Relaxed point defects in Cd2Mg2SeTe3 (Cm)

Each is one defect in a periodic cell, named by the atoms that it adds and removes. Nearby atoms may have rearranged, and its site needn't be the most stable one. Unless it was free, the lattice is the bulk crystal's, which may come from another functional.

Mg in place of one Se atom (Cd12Mg13Se5Te18, charge -4), relaxed in r2SCAN+rVV10:
48
Lattice="6.0762 -6.7554 7.6276 6.0762 6.7554 7.6276 -8.8236 -6.7554 7.6633" pbc="T T T"
Mg 0.263 0.005 2.384
Mg -1.161 -2.211 3.566
Te 1.781 -2.336 4.254
Cd 2.526 0.002 5.642
Cd 2.775 -4.453 5.863
Te -2.062 -2.354 6.305
Cd 6.027 -2.311 7.673
Cd 6.031 2.316 7.671
Cd 4.743 -6.776 7.79
Cd -1.24 -4.553 7.844
Te -6.164 -6.756 8.153
Te 1.38 0.001 8.224
Te 1.51 -4.716 8.382
Mg 2.225 -2.327 9.525
Mg 2.225 2.324 9.532
Mg -5.35 -4.588 9.655
Se 4.728 -2.162 10.019
Se 4.731 2.168 10.015
Mg 3.199 -6.747 10.11
Se -2.799 -4.565 10.093
Mg 4.892 -4.539 11.203
Mg -2.083 -2.308 11.182
Mg 5.405 0.004 11.22
Mg -2.145 -6.753 11.353
Te 0.602 -6.757 11.745
Te 0.646 -2.243 11.812
Te 0.648 2.247 11.818
Te 7.843 -4.434 11.858
Te 8.106 0.005 11.874
Cd 1.244 -4.56 13.349
Cd 1.238 -8.948 13.359
Cd 1.412 -0.001 13.403
Cd 8.813 -2.31 13.477
Te -3.208 -11.272 13.674
Te -3.242 -2.259 13.65
Te -3.476 -6.754 13.82
Te 4.211 -0.006 13.753
Te 4.016 -4.387 13.945
Cd 4.665 -6.752 15.297
Cd 4.844 -2.2 15.497
Te 0.009 -9.01 15.899
Te 0.009 -4.493 15.892
Te 7.595 -2.04 16.018
Mg 0.837 -6.748 17.275
Mg 0.717 -2.167 17.293
Se 3.379 -6.751 17.693
Se 3.268 -2.188 17.732
Mg 3.993 -4.442 18.817

Mg in place of one Se atom (Cd12Mg13Se5Te18, charge +1, atomic moments summing to 0.3 μB), relaxed in r2SCAN+rVV10:
48
Lattice="6.0762 -6.7554 7.6276 6.0762 6.7554 7.6276 -8.8236 -6.7554 7.6633" pbc="T T T"
Mg 1.136 0.083 2.602
Mg -0.68 -2.974 4.035
Te 1.967 -2.207 4.12
Te 2.003 2.355 4.172
Cd 2.703 -4.606 5.724
Cd 2.646 0.082 5.767
Te -2.159 -2.225 6.186
Cd 5.953 -2.265 7.616
Cd 5.986 2.374 7.589
Cd -1.551 -4.459 7.81
Te 1.255 -4.457 8.104
Te -5.948 -6.72 8.155
Te 1.321 -0.013 8.189
Cd 4.848 -6.454 8.646
Mg 2.067 -6.78 9.386
Mg -5.153 -4.446 9.508
Mg 2.116 -2.28 9.549
Mg 2.128 2.24 9.569
Se 4.637 -2.252 9.982
Se 4.662 2.077 9.98
Se -2.718 -4.417 10.21
Mg -2.175 -6.766 11.238
Mg 5.301 -4.41 11.176
Mg 5.243 -0.104 11.259
Mg -2.232 -2.153 11.483
Te 0.566 -6.751 11.716
Te 7.979 0.001 11.75
Te 0.526 -2.263 11.81
Te 0.51 2.241 11.805
Cd 1.342 -0.008 13.204
Cd 1.12 -8.989 13.286
Cd 1.205 -4.535 13.297
Cd 8.868 -2.084 13.42
Te 4.01 -4.575 13.669
Te -3.405 -6.711 13.766
Te 4.068 0.009 13.819
Te -3.403 -11.42 13.95
Te -3.337 -1.894 14.102
Cd 4.564 -2.341 15.316
Cd 4.62 -6.725 15.393
Te 7.358 -2.339 15.749
Te -0.068 -8.996 15.805
Te -0.04 -4.506 15.794
Mg 0.916 -2.269 17.069
Mg 0.784 -6.751 17.157
Se 3.282 -6.762 17.719
Se 3.363 -2.322 17.733
Mg 3.844 -4.567 19

Mg in place of one Se atom (Cd12Mg13Se5Te18, charge -1, atomic moments summing to 0.3 μB), relaxed in r2SCAN+rVV10:
48
Lattice="6.0762 -6.7554 7.6276 6.0762 6.7554 7.6276 -8.8236 -6.7554 7.6633" pbc="T T T"
Mg 0.167 0.147 2.548
Mg -1.072 -2.381 3.648
Te 1.798 -2.172 4.127
Te 1.766 2.215 4.129
Cd 2.629 -4.428 5.719
Cd 2.668 0.037 5.694
Te -2.014 -2.346 6.293
Cd 6.013 -2.388 7.706
Cd 6.034 2.227 7.704
Cd -1.225 -4.609 7.792
Te -6.27 -6.735 8.249
Te 1.371 0.023 8.177
Te 1.565 -4.627 8.3
Mg 2.197 -2.243 9.54
Mg 2.167 2.302 9.526
Mg -5.23 -4.558 9.623
Mg 3.247 -6.582 9.85
Se 4.698 -2.127 10.047
Se 4.678 2.154 10.024
Se -2.684 -4.59 10.058
Se -2.711 -8.932 10.157
Mg -2.076 -2.296 11.141
Mg 5.271 0.013 11.327
Mg -1.964 -6.74 11.368
Mg 4.808 -4.374 11.369
Te 0.821 -6.725 11.759
Te 0.617 -2.252 11.847
Te 7.999 0.024 11.846
Te 0.597 2.286 11.835
Cd 1.269 -8.953 13.391
Cd 1.283 -4.523 13.415
Cd 8.625 -2.285 13.351
Cd 1.184 0.029 13.402
Te -3.457 -2.517 13.512
Te -3.402 -11.354 13.735
Te -3.367 -6.829 13.811
Te 4.011 -0.028 13.845
Te 4.054 -4.335 14.054
Cd 4.652 -6.747 15.334
Cd 11.288 -0.365 15.306
Cd 4.896 -2.108 15.562
Te -0.001 -9.031 15.89
Te -0.006 -4.468 15.906
Te 7.699 -2.012 15.976
Mg 0.842 -2.16 17.232
Mg 0.808 -6.757 17.253
Se 3.347 -6.753 17.705
Mg 3.938 -4.478 18.9

Mg in place of one Te atom (Cd12Mg13Se6Te17, charge +4), relaxed in r2SCAN+rVV10:
48
Lattice="6.0762 -6.7554 7.6276 6.0762 6.7554 7.6276 -8.8236 -6.7554 7.6633" pbc="T T T"
Cd 0.014 0.004 0.054
Mg -0.789 -2.213 3.534
Te 1.906 -2.272 4.108
Te 1.909 2.286 4.13
Cd 2.723 -0.001 5.484
Cd 2.571 -4.392 5.767
Te -2.088 -2.081 6.134
Cd -1.528 -4.529 7.589
Cd 5.937 -2.279 7.605
Cd 5.931 2.271 7.599
Cd -0.952 -0.004 7.855
Te 1.71 0.005 8.119
Te -6.064 -6.752 8.209
Te 1.217 -4.433 8.227
Mg 2.429 -6.736 8.917
Mg -5.344 -4.42 9.528
Mg 2.303 -2.283 9.538
Mg 2.302 2.295 9.539
Se -2.812 -4.472 9.943
Se 4.69 -6.748 9.982
Se 4.788 -2.277 10.015
Se 4.788 2.28 10.013
Mg -2.72 -6.762 11.036
Mg 5.295 -4.534 11.169
Mg -2.276 -2.305 11.244
Mg 5.251 0.002 11.18
Te 0.473 -2.167 11.635
Te 0.472 2.156 11.635
Te 7.859 0.002 12.084
Cd 1.144 -0.006 13.315
Cd 8.653 -2.347 13.418
Cd 1.333 -9.68 13.531
Cd 1.332 -3.863 13.514
Te -3.313 -6.761 13.694
Te 3.93 0 13.657
Te -3.45 -11.297 13.76
Te 3.995 -4.677 13.767
Te -3.441 -2.212 13.765
Mg 2.141 -6.76 15.045
Cd 4.554 -2.227 15.218
Te -0.001 -8.799 15.791
Te -0.003 -4.724 15.783
Te 7.295 -2.294 15.88
Mg 0.732 -2.339 17.134
Se 3.275 -6.76 17.547
Se 3.261 -2.292 17.567
Mg 0.673 -6.758 17.677
Mg 3.799 -4.457 18.873

Mg in place of one Te atom (Cd12Mg13Se6Te17, charge -2), relaxed in r2SCAN+rVV10:
48
Lattice="6.0762 -6.7554 7.6276 6.0762 6.7554 7.6276 -8.8236 -6.7554 7.6633" pbc="T T T"
Mg -0.616 -2.178 3.697
Te 2.098 -2.026 4.344
Te 2.113 2.018 4.356
Cd 2.675 -4.446 5.627
Te -1.998 -2.122 6.164
Cd 5.949 -6.758 7.637
Cd -1.383 -4.418 7.661
Cd 5.214 -1.792 7.654
Cd 5.26 1.786 7.664
Cd -1.099 0 7.865
Te 1.705 -0.004 8.044
Te 1.402 -4.484 8.208
Te -6.11 -6.752 8.261
Mg 2.137 -6.75 9.616
Mg -5.381 -4.42 9.619
Mg 2.19 -2.198 9.636
Mg 2.185 2.194 9.631
Se -2.803 -4.359 9.928
Se 4.676 -6.755 10.084
Se 4.658 -2.328 10.322
Se 4.652 2.318 10.319
Mg -2.523 -6.747 11.029
Mg 5.472 -4.585 11.332
Mg 5.294 -0.004 11.318
Mg -2.232 -2.243 11.375
Te 8.05 -0.004 11.799
Te 0.306 -6.749 11.904
Te 0.528 -2.251 11.859
Te 0.526 2.253 11.857
Cd -4.321 -6.772 13.103
Cd 8.755 -2.311 13.264
Cd 1.299 -9.03 13.388
Cd 1.305 -4.474 13.391
Cd 1.231 0.003 13.403
Te 4.087 -4.631 13.795
Te 4.038 0.001 13.849
Te -3.394 -11.178 13.902
Te -3.388 -2.342 13.906
Mg -1.696 -6.752 14.214
Cd 4.694 -2.335 15.294
Te -0.191 -8.911 15.769
Te -0.164 -4.589 15.783
Te 7.478 -2.264 15.84
Mg 0.876 -6.758 17.18
Mg 0.706 -2.326 17.25
Se 3.282 -2.386 17.564
Se 3.398 -6.757 17.713
Mg 3.841 -4.512 19

Mg in place of one Te atom (Cd12Mg13Se6Te17, charge -4), loosely relaxed in r2SCAN+rVV10:
48
Lattice="6.0762 -6.7554 7.6276 6.0762 6.7554 7.6276 -8.8236 -6.7554 7.6633" pbc="T T T"
Mg -0.816 -2.284 3.561
Te 1.862 -2.239 4.183
Te 1.858 2.233 4.181
Cd 3.69 -0.001 5.042
Cd 2.726 -4.443 5.686
Te -1.977 -2.175 6.159
Cd 5.054 -1.427 7.116
Cd 5.025 1.404 7.144
Cd -1.396 -4.42 7.767
Cd -1.314 0.007 7.92
Te 1.448 0.005 7.997
Te 1.415 -4.47 8.224
Te -6.051 -6.76 8.305
Mg 2.238 -6.752 9.584
Mg 2.176 -2.121 9.573
Mg 2.175 2.135 9.573
Mg -5.189 -4.504 9.718
Se 4.745 -6.755 9.986
Se -2.646 -4.463 10.122
Se 4.648 -2.213 10.114
Se 4.646 2.22 10.126
Mg 5.259 -4.465 11.182
Mg 5.267 0.001 11.286
Mg -2.188 -2.282 11.471
Mg -2.509 -6.76 11.689
Te 0.554 -6.754 11.823
Te 0.587 -2.233 11.885
Te 8.043 0.002 11.867
Te 0.593 2.242 11.891
Cd 8.805 -2.315 13.302
Cd 1.319 -8.993 13.409
Cd 1.314 -4.509 13.398
Cd 1.298 0.001 13.457
Te 4.095 -4.57 13.78
Te 4.103 0.001 13.878
Te -3.358 -10.996 13.985
Te -3.358 -2.544 13.981
Mg -1.329 -6.749 14.506
Cd 4.682 -2.333 15.398
Te 7.495 -2.273 15.844
Te 0.044 -8.985 15.904
Te 0.046 -4.522 15.898
Mg 0.923 -6.752 17.3
Mg 0.89 -2.257 17.349
Se 3.433 -2.301 17.752
Se 3.394 -6.755 17.909
Mg 3.896 -4.479 19.104
Cd 3.245 -6.771 22.713

Mg in place of one Te atom (Cd12Mg13Se6Te17, charge -1, atomic moments summing to 0.4 μB), relaxed in r2SCAN+rVV10:
48
Lattice="6.0762 -6.7554 7.6276 6.0762 6.7554 7.6276 -8.8236 -6.7554 7.6633" pbc="T T T"
Mg -0.618 -2.159 3.696
Te 2.11 -2.029 4.328
Te 2.113 2.025 4.331
Cd 2.68 -4.429 5.655
Te -1.997 -2.104 6.17
Cd -1.395 -4.41 7.65
Cd 5.387 -1.618 7.835
Cd 5.414 1.628 7.834
Cd -1.112 0 7.911
Te 1.711 -0.001 8.016
Te -6.154 -6.754 8.228
Te 1.383 -4.472 8.209
Mg 2.155 -6.752 9.556
Mg -5.406 -4.433 9.58
Mg 2.165 -2.185 9.632
Mg 2.167 2.184 9.628
Se -2.834 -4.362 9.917
Se 4.676 -6.756 10.062
Se 4.645 -2.301 10.342
Se 4.647 2.298 10.336
Mg -2.47 -6.752 10.925
Mg 5.46 -4.6 11.327
Mg -2.264 -2.279 11.416
Mg 5.31 -0.001 11.387
Te 8.078 -0.001 11.833
Te 0.506 2.25 11.849
Te 0.314 -6.756 11.863
Te 0.503 -2.256 11.851
Cd -4.403 -6.761 12.928
Cd 8.755 -2.327 13.286
Cd 1.314 -9.047 13.36
Cd 1.314 -4.468 13.363
Cd 1.214 -0.002 13.384
Te 4.082 -4.65 13.801
Te 4.009 0.001 13.87
Te -3.4 -11.035 13.978
Te -3.399 -2.474 13.978
Mg -1.564 -6.76 14.091
Cd 11.99 0.001 15.222
Cd 4.682 -2.343 15.282
Te -0.184 -8.891 15.752
Te -0.177 -4.617 15.759
Te 7.458 -2.28 15.84
Mg 0.877 -6.757 17.205
Mg 0.674 -2.319 17.209
Se 3.245 -2.39 17.55
Se 3.388 -6.756 17.775
Mg 3.813 -4.478 19.046

Mg in place of one Te atom (Cd12Mg13Se6Te17, charge -3, atomic moments summing to 0.3 μB), relaxed in r2SCAN+rVV10:
48
Lattice="6.0762 -6.7554 7.6276 6.0762 6.7554 7.6276 -8.8236 -6.7554 7.6633" pbc="T T T"
Mg -0.825 -2.356 3.545
Te 1.856 -2.254 4.182
Te 1.856 2.253 4.185
Cd 3.275 -0.002 5.458
Cd 2.679 -4.478 5.696
Te -1.936 -2.254 6.176
Cd 5.364 -1.474 6.789
Cd 5.364 1.468 6.781
Cd 5.92 -6.754 7.634
Cd -1.44 -4.509 7.833
Cd -1.316 0.003 7.802
Te 1.468 0 8.011
Te 1.382 -4.504 8.243
Te -6.088 -6.755 8.288
Mg 2.195 -2.168 9.564
Mg 2.197 2.168 9.563
Mg 2.176 -6.756 9.656
Mg -5.221 -4.515 9.708
Se 4.686 -2.205 9.964
Se 4.688 2.205 9.965
Se 4.684 -6.754 10.109
Se -2.705 -8.973 10.198
Se -2.704 -4.538 10.203
Mg 5.251 -4.396 11.176
Mg 5.255 0 11.176
Mg -2.18 -2.291 11.438
Te 8.012 -0.005 11.84
Mg -2.705 -6.758 11.873
Te 0.47 -6.758 11.928
Te 0.594 -2.25 11.87
Te 0.593 2.251 11.869
Cd 8.766 -2.281 13.327
Cd 1.371 -9.028 13.413
Cd 1.364 -4.485 13.413
Cd 1.272 0.001 13.43
Te 4.136 -4.494 13.804
Te 4.08 0.003 13.813
Te -3.387 -11.115 13.942
Te -3.379 -2.397 13.947
Mg -1.067 -6.759 14.54
Cd 4.64 -2.24 15.458
Te 0.107 -8.977 15.927
Te 0.099 -4.536 15.926
Te 7.461 -2.251 15.87
Mg 0.854 -2.243 17.33
Mg 0.988 -6.755 17.357
Se 3.484 -6.754 17.839
Mg 3.896 -4.462 19.064

Cd in place of one Se atom (Cd13Mg12Se5Te18, charge +4), relaxed in r2SCAN+rVV10:
48
Lattice="6.0762 -6.7554 7.6276 6.0762 6.7554 7.6276 -8.8236 -6.7554 7.6633" pbc="T T T"
Cd 1.466 -0.001 2.828
Mg -0.608 -3.09 4.266
Te 2.027 -2.307 4.272
Te 2.025 2.308 4.271
Cd 2.707 -4.855 5.805
Cd 2.654 0.001 5.978
Te -2.145 -2.141 6.254
Cd -1.576 -4.443 7.738
Cd 6.054 -2.183 7.787
Cd 6.056 2.18 7.791
Cd -1.385 0.006 7.909
Te -5.927 -6.754 8.11
Te 1.271 -4.405 8.102
Te 1.347 0.003 8.355
Mg 1.401 -6.755 9.395
Mg -5.2 -4.39 9.521
Mg 2.138 -2.297 9.641
Mg 2.139 2.297 9.649
Se 4.648 -2.209 10.048
Se -2.758 -4.547 10.101
Se 4.65 2.209 10.051
Mg -2.202 -2.297 11.222
Mg 5.16 -0.001 11.22
Mg -2.209 -6.752 11.342
Te 7.923 -0.008 11.664
Te 0.49 -2.296 11.832
Te 0.488 2.293 11.836
Te 0.49 -6.756 11.905
Mg 5.467 -3.664 11.891
Cd 1.439 -0.003 12.995
Cd 1.175 -9.024 13.351
Cd 1.171 -4.487 13.355
Cd 8.795 -1.906 13.44
Te -3.421 -11.106 13.766
Te -3.425 -6.755 13.847
Te -3.41 -2.406 13.767
Te 4.082 -0.001 13.802
Te 3.929 -4.606 13.88
Cd -2.374 0.001 14.501
Cd 4.507 -2.31 15.37
Te 7.352 -2.352 15.736
Te -0.025 -8.969 15.847
Te -0.025 -4.535 15.855
Mg 0.875 -6.754 17.178
Mg 0.88 -2.36 17.152
Se 3.322 -2.204 17.731
Se 3.319 -6.754 17.807
Mg 3.873 -4.456 18.853

Cd in place of one Se atom (Cd13Mg12Se5Te18, charge -2), loosely relaxed in r2SCAN+rVV10:
48
Lattice="6.0762 -6.7554 7.6276 6.0762 6.7554 7.6276 -8.8236 -6.7554 7.6633" pbc="T T T"
Mg -1.135 -2.408 3.533
Te 1.769 -2.296 4.194
Cd 2.504 -0.001 5.63
Cd 2.671 -4.454 5.778
Te -2.009 -2.37 6.261
Cd 6.017 -2.313 7.631
Cd 6.016 2.314 7.627
Cd -8.487 -6.767 7.795
Cd -1.258 -4.559 7.847
Te -5.651 -6.759 8.138
Te 1.326 0.001 8.186
Te 1.52 -4.678 8.346
Mg 2.192 -2.274 9.506
Mg 2.189 2.275 9.51
Mg -5.282 -4.521 9.697
Cd 5.138 -6.736 10.025
Se 4.693 -2.074 9.963
Se 4.693 2.086 9.959
Se -2.725 -4.514 10.119
Mg 2.505 -6.749 10.211
Mg 4.931 -4.326 11.185
Mg -2.099 -2.262 11.249
Mg 5.436 0.007 11.226
Mg -2.225 -6.754 11.342
Te 7.844 -4.464 11.819
Te 0.638 -2.254 11.816
Te 0.635 2.253 11.819
Te 8.117 0 11.871
Te 0.454 -6.756 12.051
Cd 1.541 -0.001 13.227
Cd 8.745 -2.307 13.406
Cd 1.288 -9.055 13.45
Cd 1.286 -4.457 13.451
Te -3.334 -11.314 13.717
Te -3.332 -2.201 13.707
Te -3.517 -6.756 13.806
Te 4.282 -0.002 13.764
Te 4.064 -4.383 13.907
Cd 4.626 -6.759 15.291
Cd 4.823 -2.191 15.488
Te -0.022 -9.025 15.921
Te -0.027 -4.487 15.922
Te 7.601 -2.076 15.977
Mg 0.842 -6.756 17.252
Mg 0.797 -2.239 17.328
Se 3.374 -6.756 17.684
Se 3.354 -2.243 17.756
Mg 3.973 -4.498 18.885

Cd in place of one Se atom (Cd13Mg12Se5Te18, charge -4), relaxed in r2SCAN+rVV10:
48
Lattice="6.0762 -6.7554 7.6276 6.0762 6.7554 7.6276 -8.8236 -6.7554 7.6633" pbc="T T T"
Cd 0.019 -0.004 2.419
Mg -1.094 -2.234 3.561
Te 1.834 -2.367 4.287
Te 1.83 2.357 4.281
Cd 2.531 -0.002 5.63
Cd 2.795 -4.458 5.876
Te -2.052 -2.347 6.279
Cd 4.653 -6.762 7.733
Cd 6.047 -2.317 7.67
Cd 6.049 2.317 7.666
Cd -1.256 -4.545 7.826
Te -6.188 -6.751 8.145
Te 1.385 -0.001 8.218
Te 1.488 -4.697 8.373
Mg 2.231 -2.322 9.531
Mg 2.231 2.318 9.533
Mg -5.367 -4.611 9.658
Se 4.742 -2.163 10.014
Se 4.744 2.159 10.01
Mg 3.118 -6.75 10.124
Se -2.801 -4.567 10.079
Mg 4.972 -4.53 11.194
Mg -2.077 -2.314 11.173
Mg 5.423 -0.002 11.225
Mg -2.166 -6.753 11.35
Te 0.57 -6.754 11.79
Te 0.65 -2.232 11.817
Te 0.65 2.239 11.818
Te 8.125 0.001 11.901
Cd 1.244 -8.966 13.358
Cd 1.249 -4.54 13.354
Cd 8.858 -2.302 13.498
Cd 1.404 0.003 13.453
Te -3.193 -11.273 13.669
Te -3.206 -2.245 13.659
Te 4.21 -0.002 13.746
Te -3.467 -6.757 13.829
Te 4.027 -4.399 13.913
Cd 4.671 -6.753 15.288
Cd 4.828 -2.207 15.466
Te 0.024 -9.013 15.902
Te 0.023 -4.491 15.897
Te 7.572 -2.059 16.005
Mg 0.843 -6.75 17.28
Mg 0.703 -2.139 17.285
Se 3.387 -6.752 17.683
Se 3.269 -2.182 17.708
Mg 3.997 -4.433 18.804

Cd in place of one Se atom (Cd13Mg12Se5Te18, charge -1, atomic moments summing to 0.4 μB), relaxed in r2SCAN+rVV10:
48
Lattice="6.0762 -6.7554 7.6276 6.0762 6.7554 7.6276 -8.8236 -6.7554 7.6633" pbc="T T T"
Mg -0.607 -2.5 3.396
Te 2.06 -2.386 4.254
Cd 2.512 0.01 5.64
Cd 2.828 -4.62 5.808
Te -1.945 -2.203 6.011
Cd 6.043 -2.43 7.595
Cd 6.051 2.124 7.606
Cd -1.472 -4.396 7.684
Cd 6.341 6.219 8.078
Te -5.757 -6.811 8.206
Te 1.327 -4.372 8.183
Te 1.326 0.169 8.172
Mg 2.175 -2.095 9.489
Mg 2.222 2.398 9.567
Mg -5.317 -4.504 9.655
Se 4.688 -2.052 9.93
Mg 2.14 -6.303 9.98
Se 4.731 2.071 9.955
Se -2.762 -4.493 10.055
Cd 4.796 -6.726 10.183
Mg 4.92 -4.216 11.249
Mg -2.108 -2.271 11.241
Mg -2.234 -6.73 11.302
Mg 5.406 -0.005 11.288
Te 7.795 -4.506 11.776
Te 0.624 -2.23 11.803
Te 0.638 2.258 11.841
Te 8.113 -0.061 11.856
Te 0.42 -6.674 12.056
Cd 1.444 0.001 13.292
Cd 1.334 -8.997 13.355
Cd 8.705 -2.36 13.396
Cd 1.287 -4.397 13.47
Te -3.368 -2.374 13.707
Te -3.511 -6.879 13.771
Te 4.208 0 13.814
Te 4.065 -4.316 13.931
Te -3.244 -11.622 13.959
Cd 4.63 -6.728 15.282
Cd 4.893 -2.153 15.547
Te 0.017 -9.021 15.837
Te -0.011 -4.5 15.934
Te 7.681 -1.942 16.002
Mg 0.854 -6.788 17.234
Mg 0.949 -2.288 17.303
Se 3.38 -6.769 17.681
Se 3.455 -2.306 17.825
Mg 3.958 -4.581 19.037

Cd in place of one Se atom (Cd13Mg12Se5Te18, charge -3, atomic moments summing to 0.3 μB), loosely relaxed in r2SCAN+rVV10:
48
Lattice="6.0762 -6.7554 7.6276 6.0762 6.7554 7.6276 -8.8236 -6.7554 7.6633" pbc="T T T"
Cd -0.272 -0.004 2.44
Mg -0.955 -2.358 3.566
Te 1.895 -2.367 4.304
Te 1.889 2.362 4.294
Cd 2.587 0.002 5.636
Cd 2.819 -4.464 5.877
Te -2.02 -2.341 6.226
Cd 6.065 -2.291 7.68
Cd 6.067 2.293 7.677
Cd -1.274 -4.55 7.792
Te 1.382 -0.001 8.197
Te -6.334 -6.752 8.292
Te 1.476 -4.637 8.359
Mg 2.219 -2.273 9.561
Mg 2.219 2.272 9.562
Mg -5.323 -4.598 9.675
Mg 2.974 -6.749 9.888
Se 4.735 -2.111 10.012
Se 4.737 2.109 10.008
Se -2.756 -4.568 10.066
Mg 5.109 -4.405 11.194
Mg -2.075 -2.304 11.16
Mg -2.078 -6.753 11.325
Mg 5.387 0 11.316
Te 0.67 -6.756 11.798
Te 0.636 -2.224 11.848
Te 8.108 -0.001 11.946
Te 0.637 2.226 11.851
Cd 1.263 -8.987 13.384
Cd 1.265 -4.523 13.378
Cd 8.887 -2.3 13.499
Cd 1.213 0 13.548
Te -3.177 -11.243 13.663
Te -3.186 -2.271 13.66
Te -3.41 -6.754 13.797
Te 4.067 0 13.792
Te 4.057 -4.411 13.857
Cd 10.706 -0.001 15.215
Cd 4.674 -6.754 15.268
Cd 4.807 -2.203 15.426
Te 0.039 -9.018 15.917
Te 0.038 -4.49 15.911
Te 7.558 -2.116 15.987
Mg 0.832 -6.752 17.306
Mg 0.748 -2.155 17.303
Se 3.387 -6.752 17.662
Se 3.315 -2.181 17.693
Mg 4.001 -4.444 18.787

Cd in place of one Te atom (Cd13Mg12Se6Te17, charge +4), loosely relaxed in r2SCAN+rVV10:
48
Lattice="6.0762 -6.7554 7.6276 6.0762 6.7554 7.6276 -8.8236 -6.7554 7.6633" pbc="T T T"
Cd 0.099 0.003 0.169
Mg -0.738 -2.286 3.612
Te 1.99 -2.335 4.138
Te 1.99 2.341 4.137
Cd 2.164 0.004 5.565
Cd 2.594 -4.541 5.753
Te -1.898 -2.192 6.176
Cd -1.391 -4.546 7.648
Cd 5.814 -2.417 7.71
Cd 5.811 2.42 7.707
Cd -1.364 0.002 7.857
Te -5.952 -6.754 8.134
Te 1.438 -0.002 8.197
Te 1.353 -4.507 8.257
Mg 2.59 -6.758 9.041
Mg 2.265 -2.258 9.534
Mg 2.266 2.253 9.536
Mg -5.195 -4.59 9.62
Se -2.688 -4.474 10.031
Se 4.841 -6.756 10.11
Se 4.742 -2.238 10.085
Se 4.743 2.237 10.084
Mg -2.636 -6.754 11.096
Mg 5.337 -4.471 11.24
Mg -2.177 -2.262 11.33
Mg 5.335 -0.001 11.26
Te 0.555 -2.267 11.715
Te 0.558 2.267 11.719
Te 8.029 0.001 11.807
Cd 1.283 -0.001 13.205
Cd 8.672 -2.21 13.38
Cd 1.554 -9.598 13.61
Cd 1.545 -3.918 13.606
Te 4.038 -0.004 13.727
Te -3.428 -11.361 13.805
Te -3.515 -6.755 13.758
Te 4.171 -4.564 13.802
Te -3.427 -2.145 13.803
Cd -0.855 -6.755 14.486
Cd 4.687 -2.214 15.281
Te -0.027 -9.005 15.853
Te -0.027 -4.503 15.854
Te 7.431 -2.253 15.885
Mg 0.883 -2.163 17.249
Mg 0.94 -6.755 17.369
Se 3.39 -2.281 17.662
Se 3.413 -6.754 17.774
Mg 3.902 -4.493 18.961

Cd in place of one Te atom (Cd13Mg12Se6Te17, charge -2), relaxed in r2SCAN+rVV10:
48
Lattice="6.0762 -6.7554 7.6276 6.0762 6.7554 7.6276 -8.8236 -6.7554 7.6633" pbc="T T T"
Mg -0.542 -2.198 3.737
Te 2.175 -1.986 4.389
Te 2.174 1.988 4.388
Cd 2.67 -4.46 5.578
Te -2.032 -2.211 6.148
Cd 3.483 -0.001 6.588
Cd 5.233 -2.119 7.508
Cd 5.235 2.11 7.502
Cd -1.337 -4.447 7.684
Cd -8.702 -6.756 7.753
Te 1.469 -4.488 8.158
Te -5.945 -6.757 8.265
Te 1.317 0 8.431
Mg 2.419 -6.754 9.459
Mg -5.297 -4.409 9.632
Mg 2.227 -2.296 9.699
Mg 2.23 2.295 9.697
Se -2.711 -4.444 9.986
Se 4.897 -6.755 10.072
Se 4.728 -2.343 10.248
Se 4.731 2.34 10.246
Mg -1.89 -6.756 11.012
Mg -2.16 -2.237 11.283
Mg 5.286 -0.001 11.268
Mg 5.533 -4.559 11.368
Te 0.84 -6.749 11.707
Te 8.002 -0.003 11.79
Te 0.555 -2.293 11.903
Te 0.558 2.299 11.902
Cd 8.754 -2.297 13.21
Cd 1.279 0.003 13.348
Cd 1.19 -8.948 13.466
Cd 1.187 -4.554 13.469
Cd -2.566 -6.765 13.586
Te -3.38 -11.365 13.779
Te 4.042 -4.541 13.778
Te -3.374 -2.152 13.782
Te 4.082 0 13.814
Cd 4.742 -2.307 15.314
Cd 4.646 -6.753 15.403
Te -0.277 -8.991 15.833
Te -0.278 -4.521 15.835
Te 7.547 -2.265 15.786
Mg 0.726 -6.756 17.126
Mg 0.779 -2.349 17.261
Se 3.365 -2.311 17.614
Se 3.26 -6.755 17.697
Mg 3.918 -4.518 18.911

Cd in place of one Te atom (Cd13Mg12Se6Te17, charge -4), relaxed in r2SCAN+rVV10:
48
Lattice="6.0762 -6.7554 7.6276 6.0762 6.7554 7.6276 -8.8236 -6.7554 7.6633" pbc="T T T"
Mg -0.737 -2.231 3.589
Te 1.929 -2.104 4.242
Te 1.926 2.114 4.241
Cd 2.724 -4.395 5.611
Te -2.004 -2.152 6.148
Cd 4.812 -1.517 7.433
Cd 4.831 1.521 7.442
Cd -1.355 -4.402 7.704
Cd -1.306 -0.002 7.91
Te 1.462 -0.004 8.083
Te 1.446 -4.453 8.176
Te -6.035 -6.756 8.294
Mg 2.301 -6.755 9.474
Mg -5.192 -4.498 9.714
Mg 2.125 -2.16 9.652
Mg 2.128 2.154 9.65
Se 4.796 -6.756 9.934
Se -2.618 -4.439 10.056
Se 4.603 -2.245 10.246
Se 4.605 2.244 10.253
Mg 5.335 -4.524 11.215
Mg 5.296 -0.003 11.332
Mg -2.231 -6.757 11.364
Mg -2.199 -2.266 11.446
Te 0.691 -6.751 11.723
Te 0.553 -2.273 11.934
Te 8.058 0.002 11.866
Te 0.557 2.271 11.933
Cd -4.686 -6.739 12.733
Cd 8.803 -2.352 13.243
Cd 1.281 0 13.437
Cd 1.248 -8.94 13.47
Cd 1.247 -4.568 13.476
Te 4.073 -4.604 13.776
Te 4.088 -0.001 13.884
Te -3.363 -11.001 13.962
Te -3.361 -2.509 13.961
Cd -1.747 -6.769 14.218
Cd 4.722 -2.355 15.335
Te 7.522 -2.304 15.806
Te -0.013 -9.036 15.943
Te -0.018 -4.481 15.946
Mg 0.86 -6.758 17.223
Mg 0.881 -2.261 17.338
Se 3.454 -2.319 17.684
Se 3.361 -6.755 17.858
Mg 3.878 -4.49 19.077
Cd 3.308 -6.755 22.673
